Relaxed structures from a DFT study of interstitial H near the interface of pseudomorphic Si0.5Ge0.5 on Si(001)

They can include metastable forms and reference structures, such as a clean host or a free molecule. Learned potentials proposed many of the starting structures, and made any amorphous part.

A periodic cell (Ge120HSi360, charge +1), relaxed in HSE06:
481
Lattice="12.174 12.174 0 -12.174 12.174 0 0 0 33.1968" pbc="T T T"
Si -0.589 1.82 0.667
Ge -1.836 5.476 0.66
Ge 1.831 6.672 0.712
Si -6.711 7.967 0.682
Si 5.461 7.971 0.682
Ge -3.06 9.163 0.698
Ge 9.112 9.164 0.698
Ge 0.626 10.311 0.697
Si -7.908 11.571 0.72
Si 4.265 11.574 0.724
Ge -4.267 12.77 0.684
Ge 7.904 12.771 0.686
Si -0.585 13.992 0.671
Si -9.134 15.197 0.725
Si 3.043 15.195 0.73
Si -5.505 16.442 0.664
Si 6.668 16.441 0.667
Ge -1.833 17.644 0.661
Ge 1.829 18.833 0.703
Ge 0.624 22.482 0.692
Ge -6.103 6.112 2.048
Ge 6.073 6.114 2.042
Ge 0.015 0.019 2.1
Ge -1.19 3.629 2.088
Si 2.409 4.815 2.105
Ge -2.391 7.32 2.128
Si 1.226 8.497 2.121
Si -7.283 9.764 2.088
Si 4.891 9.766 2.092
Si -3.697 10.963 2.121
Si 8.473 10.963 2.121
Ge 0.025 12.196 2.108
Si -8.527 13.381 2.1
Si 3.65 13.381 2.108
Ge -4.924 14.63 2.099
Ge 7.241 14.627 2.103
Ge -1.178 15.803 2.095
Si 2.412 16.988 2.11
Ge -2.391 19.491 2.123
Si 1.214 20.656 2.105
Si 0.612 4.269 3.504
Ge 4.225 5.486 3.489
Ge -4.28 6.732 3.523
Si -0.538 7.881 3.515
Ge 3.054 9.155 3.505
Si -5.494 10.362 3.504
Si 6.677 10.366 3.507
Ge -1.859 11.557 3.504
Ge 10.31 11.558 3.504
Si -10.317 12.787 3.498
Si 1.863 12.79 3.511
Si -6.734 13.965 3.5
Si 5.439 13.964 3.515
Ge -3.05 15.218 3.517
Ge 9.117 15.22 3.516
Si 0.625 16.431 3.518
Ge 4.229 17.648 3.498
Ge -4.28 18.908 3.52
Si -0.542 20.048 3.513
Ge 3.048 21.296 3.477
Ge 1.192 2.428 4.917
Si 0.019 6.067 4.886
Si 3.643 7.31 4.897
Si -4.891 8.568 4.893
Si 7.279 8.566 4.89
Ge -1.18 9.703 4.903
Si -9.746 10.97 4.855
Si 2.466 11.009 4.902
Si -6.093 12.18 4.882
Si 6.075 12.173 4.896
Ge 1.222 14.602 4.941
Ge -7.296 15.8 4.92
Ge 4.859 15.791 4.941
Si 0.024 18.238 4.883
Si 3.646 19.478 4.899
Ge -1.196 21.869 4.896
Ge -3.685 4.876 4.963
Ge -2.453 13.388 4.987
Ge 9.71 13.388 4.984
Ge -3.675 17.053 4.958
Si -7.922 11.521 6.198
Si 3.012 3.134 6.31
Ge -1.786 5.481 6.344
Ge 1.838 6.672 6.309
Ge -6.699 7.907 6.289
Ge 5.467 7.912 6.285
Ge -3.052 9.088 6.317
Ge 0.644 10.427 6.332
Si 4.263 11.602 6.275
Si -4.327 12.779 6.325
Si 7.838 12.794 6.327
Ge -1.778 17.655 6.347
Ge 1.843 18.832 6.309
Ge -3.063 21.263 6.32
Ge 0.628 22.584 6.326
Si -0.617 1.82 6.373
Si -0.6 13.99 6.375
Si 3.034 15.23 6.366
Si -5.491 16.412 6.351
Si 6.681 16.393 6.354
Ge -8.854 13.287 7.494
Si -1.192 3.63 7.723
Ge 1.196 8.531 7.738
Ge -7.328 9.777 7.713
Ge 4.842 9.783 7.699
Ge -3.613 10.987 7.721
Ge 8.527 10.985 7.718
Ge 3.656 13.392 7.746
Si -4.857 14.611 7.688
Si 7.256 14.59 7.717
Si -1.163 15.807 7.722
Si 2.469 17.025 7.747
Ge 1.194 20.693 7.732
Si 2.451 4.871 7.763
Si -2.458 7.28 7.758
Si 0.009 12.218 7.786
Si 12.126 12.198 7.77
Ge -6.09 18.24 7.753
Ge 6.082 18.227 7.754
Si -2.456 19.456 7.756
H -7.57 13.411 8.566
Si 4.246 5.461 9.148
Si -4.253 6.696 9.124
Ge -5.464 10.378 9.147
Si 10.347 11.54 9.146
Si -1.786 11.551 9.143
Si 5.482 14.043 9.149
Ge -3.013 15.202 9.091
Ge 9.122 15.192 9.079
Si -4.251 18.875 9.126
Ge 0.615 4.246 9.159
Ge -0.653 7.907 9.182
Ge 3.028 9.158 9.181
Ge 6.686 10.371 9.154
Si -10.446 12.772 9.192
Si 1.82 12.798 9.162
Ge 0.641 16.416 9.163
Si 4.247 17.617 9.152
Ge -0.652 20.078 9.185
Ge 3.025 21.317 9.179
Si -6.42 14.132 9.354
Ge -3.66 4.874 10.52
Si -9.764 10.99 10.537
Si 2.4 11.005 10.539
Si 4.835 15.817 10.539
Ge -3.65 17.057 10.522
Si 1.256 2.434 10.58
Si 0.033 6.085 10.568
Ge 3.658 7.274 10.588
Ge -4.861 8.501 10.567
Ge 7.315 8.504 10.568
Si -1.259 9.756 10.557
Ge 6.106 12.243 10.581
Ge -2.419 13.356 10.56
Ge 9.732 13.36 10.553
Si 1.275 14.592 10.577
Si -7.35 15.874 10.586
Si 0.039 18.253 10.565
Ge 3.662 19.434 10.585
Si -1.26 21.929 10.557
Ge -5.998 12.198 10.661
Ge 0.585 10.368 11.94
Ge 0.586 22.542 11.942
Ge -0.576 1.806 11.979
Si 3.044 3.045 11.978
Ge -1.804 5.495 11.95
Si 1.82 6.639 11.972
Si -6.682 7.886 11.971
Si 5.494 7.889 11.974
Si -3.047 9.188 11.962
Si 9.126 9.19 11.965
Ge -7.962 11.615 11.964
Ge 4.213 11.609 11.956
Si 7.934 12.797 12.016
Ge -0.556 13.985 11.98
Si 3.058 15.226 11.964
Ge -5.484 16.415 11.984
Ge 6.667 16.397 11.959
Ge -1.795 17.673 11.955
Si 1.823 18.81 11.972
Si -4.18 12.791 12.066
Ge 1.218 8.488 13.345
Ge -7.285 9.728 13.345
Ge 4.887 9.733 13.345
Ge 1.221 20.658 13.344
Ge -1.216 3.659 13.417
Si 2.432 4.854 13.372
Ge 6.06 6.095 13.434
Ge -2.483 7.345 13.368
Si -3.587 10.967 13.391
Si 8.561 10.986 13.362
Si -0.01 12.153 13.395
Si -8.525 13.438 13.372
Si 3.65 13.438 13.36
Si -4.832 14.602 13.398
Si 7.334 14.6 13.383
Ge -1.211 15.832 13.418
Si 2.437 17.023 13.368
Ge 6.057 18.253 13.417
Ge -2.48 19.523 13.371
Si -0.015 24.329 13.394
Si 0.637 4.276 14.769
Si 4.212 5.453 14.804
Si -4.266 6.665 14.796
Ge -0.632 7.95 14.809
Ge 3.065 9.078 14.799
Ge -5.436 10.381 14.778
Ge 6.737 10.383 14.776
Si -1.798 11.556 14.782
Si 10.356 11.56 14.764
Ge -10.349 12.792 14.756
Ge 1.832 12.793 14.752
Ge -6.687 14.009 14.79
Ge 5.483 14.009 14.783
Si -3.066 15.245 14.795
Si 9.098 15.24 14.785
Si 0.642 16.451 14.768
Si 4.213 17.627 14.8
Si -4.258 18.845 14.806
Ge -0.63 20.126 14.812
Ge 3.065 21.251 14.8
Ge 1.221 2.47 16.203
Si -3.659 4.866 16.172
Ge 0.011 6.072 16.201
Si 3.655 7.251 16.205
Ge -4.858 8.493 16.2
Ge 7.318 8.501 16.204
Si -1.221 9.784 16.206
Ge -9.73 10.95 16.211
Ge 2.445 10.952 16.209
Si -6.088 12.178 16.206
Si 6.085 12.181 16.202
Ge -2.446 13.394 16.171
Ge 9.724 13.395 16.166
Ge 1.222 14.643 16.201
Si -7.308 15.85 16.188
Si 4.865 15.848 16.183
Si -3.655 17.044 16.179
Ge 0.014 18.246 16.201
Si 3.657 19.423 16.203
Si -1.23 21.965 16.196
Si -5.48 16.447 17.545
Si 6.692 16.445 17.542
Si -0.621 1.834 17.584
Si -1.854 5.458 17.565
Si 1.848 6.698 17.592
Si -6.718 7.891 17.575
Si 5.456 7.893 17.575
Si -3.018 9.143 17.579
Si 0.587 10.354 17.585
Si -7.884 11.571 17.585
Si 4.291 11.57 17.584
Si -4.283 12.777 17.575
Si 7.889 12.777 17.572
Si -0.617 14.009 17.587
Si -9.093 15.232 17.582
Si 3.081 15.232 17.58
Si -1.849 17.635 17.569
Si 1.85 18.873 17.592
Si -3.015 21.32 17.581
Si 0.58 22.53 17.58
Si -0.006 0.01 18.936
Si -1.232 3.652 18.938
Si 2.447 4.87 18.944
Si -2.426 7.301 18.922
Si 1.216 8.526 18.933
Si -7.305 9.73 18.929
Si 4.87 9.731 18.93
Si -3.657 10.957 18.933
Si 8.517 10.96 18.934
Si -0.005 12.182 18.937
Si -8.51 13.396 18.934
Si 3.664 13.396 18.932
Si -4.877 14.618 18.916
Si 7.296 14.618 18.914
Si -1.229 15.827 18.94
Si 2.447 17.043 18.943
Si -6.084 18.256 18.931
Si 6.089 18.254 18.93
Si -2.424 19.478 18.923
Si 1.213 20.702 18.929
Si 0.606 4.261 20.286
Si 4.269 5.478 20.3
Si -4.257 6.698 20.282
Si -0.606 7.904 20.289
Si -9.135 9.138 20.288
Si 3.041 9.137 20.29
Si -5.479 10.339 20.29
Si 6.696 10.339 20.29
Si -1.832 11.57 20.292
Si 10.342 11.572 20.293
Si -10.345 12.788 20.285
Si 1.83 12.788 20.285
Si -6.69 14.007 20.293
Si 5.484 14.007 20.291
Si -3.055 15.217 20.291
Si 9.117 15.217 20.29
Si 0.608 16.435 20.287
Si 4.269 17.651 20.3
Si -4.256 18.874 20.282
Si -0.604 20.08 20.291
Si 1.215 2.437 21.645
Si -3.654 4.873 21.645
Si 0.003 6.084 21.65
Si 3.654 7.309 21.647
Si -4.868 8.517 21.648
Si 7.307 8.518 21.65
Si -1.22 9.737 21.641
Si -9.741 10.963 21.647
Si 2.434 10.962 21.647
Si -6.086 12.172 21.642
Si 6.088 12.173 21.642
Si 1.216 14.61 21.645
Si -3.653 17.048 21.646
Si 3.653 19.483 21.645
Si -1.219 21.912 21.642
Si -2.442 13.393 21.65
Si 9.731 13.394 21.651
Si -7.301 15.827 21.657
Si 4.873 15.826 21.656
Si 0.004 18.258 21.651
Si -0.612 1.828 23.004
Si 3.041 3.045 23.005
Si -1.826 5.477 23.004
Si 1.829 6.697 23.005
Si -6.696 7.914 23.005
Si 5.48 7.914 23.006
Si -3.042 9.128 23.005
Si 0.605 10.349 23.001
Si -7.913 11.569 23.002
Si 4.261 11.569 23.002
Si -4.264 12.779 23.007
Si 7.909 12.779 23.008
Si -0.612 14.002 23.003
Si 3.041 15.219 23.005
Si -5.475 16.438 23.01
Si 6.698 16.437 23.01
Si -1.825 17.651 23.005
Si 1.829 18.871 23.006
Si -3.041 21.303 23.006
Si 0.605 22.524 23.002
Si -1.218 3.653 24.364
Si 2.435 4.871 24.364
Si -6.088 6.088 24.366
Si 6.087 6.088 24.367
Si -2.434 7.302 24.363
Si 1.215 8.524 24.36
Si -7.304 9.741 24.359
Si 4.87 9.741 24.36
Si -3.653 10.953 24.363
Si 8.521 10.954 24.364
Si -0.004 12.175 24.361
Si 12.17 12.175 24.362
Si -8.523 13.393 24.361
Si 3.651 13.393 24.361
Si -4.868 14.608 24.364
Si 7.305 14.608 24.364
Si -1.218 15.827 24.364
Si 2.435 17.045 24.363
Si -2.433 19.477 24.364
Si 1.215 20.698 24.361
Si -3.043 3.041 25.723
Si 0.607 4.266 25.721
Si 4.26 5.477 25.722
Si -4.26 6.694 25.723
Si -0.609 7.915 25.722
Si -9.132 9.132 25.716
Si 3.042 9.133 25.715
Si -5.48 10.345 25.72
Si 6.694 10.346 25.72
Si -1.829 11.565 25.722
Si 10.345 11.566 25.723
Si -10.35 12.786 25.718
Si 1.823 12.786 25.717
Si -6.697 14 25.719
Si 5.477 14 25.718
Si -3.042 15.214 25.723
Si 0.608 16.439 25.721
Si 4.26 17.651 25.722
Si -4.259 18.868 25.723
Si -0.609 20.089 25.723
Si 1.218 2.44 27.077
Si -3.653 4.865 27.081
Si -0.001 6.09 27.082
Si 3.648 7.305 27.073
Si -4.871 8.519 27.078
Si 7.302 8.52 27.078
Si -1.22 9.741 27.081
Si -9.74 10.96 27.072
Si 2.434 10.96 27.071
Si -6.089 12.173 27.075
Si 6.084 12.173 27.075
Si -2.435 13.389 27.082
Si 9.739 13.391 27.084
Si 1.218 14.613 27.076
Si -7.303 15.824 27.079
Si 4.871 15.824 27.079
Si -3.652 17.039 27.081
Si -0.001 18.264 27.082
Si 3.648 19.479 27.073
Si -1.22 21.914 27.082
Si -0.605 1.827 28.437
Si 3.044 3.046 28.436
Si -1.828 5.477 28.439
Si 1.826 6.701 28.439
Si -6.7 7.906 28.43
Si 5.474 7.906 28.43
Si -3.049 9.132 28.44
Si 9.124 9.132 28.44
Si 0.611 10.354 28.432
Si -7.916 11.566 28.432
Si 4.258 11.566 28.432
Si -4.267 12.781 28.436
Si 7.906 12.782 28.436
Si -0.605 14 28.436
Si 3.044 15.22 28.436
Si -5.478 16.429 28.44
Si 6.695 16.429 28.44
Si -1.827 17.65 28.439
Si 1.826 18.874 28.439
Si 0.611 22.527 28.432
Si -1.215 3.651 29.797
Si 2.439 4.875 29.794
Si 6.079 6.081 29.792
Si -2.445 7.302 29.795
Si 1.218 8.533 29.793
Si -7.307 9.734 29.781
Si 4.866 9.734 29.781
Si -3.656 10.961 29.797
Si 8.516 10.961 29.797
Si -12.163 12.178 29.795
Si 0.013 12.178 29.795
Si -8.525 13.391 29.792
Si 3.649 13.392 29.792
Si -4.876 14.6 29.801
Si 7.297 14.601 29.802
Si -1.215 15.822 29.795
Si 2.439 17.048 29.794
Si 6.078 18.255 29.792
Si -2.446 19.476 29.794
Si 1.217 20.705 29.792
Si -0.614 7.919 31.139
Si -5.491 10.347 31.145
Si 6.681 10.349 31.145
Si -1.818 11.573 31.142
Si 10.353 11.573 31.141
Si -3.044 15.209 31.15
Si 0.619 16.424 31.148
Si -0.615 20.091 31.138
Si 0.619 4.255 31.15
Si 4.259 5.48 31.165
Si -4.278 6.695 31.151
Si -9.125 9.132 31.15
Si 3.049 9.135 31.151
Si -10.338 12.779 31.165
Si 1.837 12.78 31.166
Si -6.71 14.001 31.16
Si 5.463 14.002 31.162
Si 9.129 15.21 31.15
Si 4.259 17.653 31.165
Si -4.277 18.869 31.152
Si 1.234 2.434 32.524
Si -3.694 4.854 32.495
Si 0.005 6.092 32.478
Si 3.668 7.32 32.514
Si -4.898 8.522 32.504
Si 7.275 8.523 32.503
Si -1.219 9.747 32.49
Si -9.702 10.956 32.52
Si 2.474 10.958 32.522
Si -6.12 12.163 32.505
Si 6.052 12.163 32.507
Si -2.406 13.395 32.51
Si 9.763 13.394 32.509
Si 1.237 14.609 32.527
Si -7.331 15.82 32.529
Si 4.843 15.821 32.532
Si -3.691 17.027 32.494
Si 0.002 18.26 32.472
Si 3.668 19.492 32.514
Si -1.223 21.92 32.487
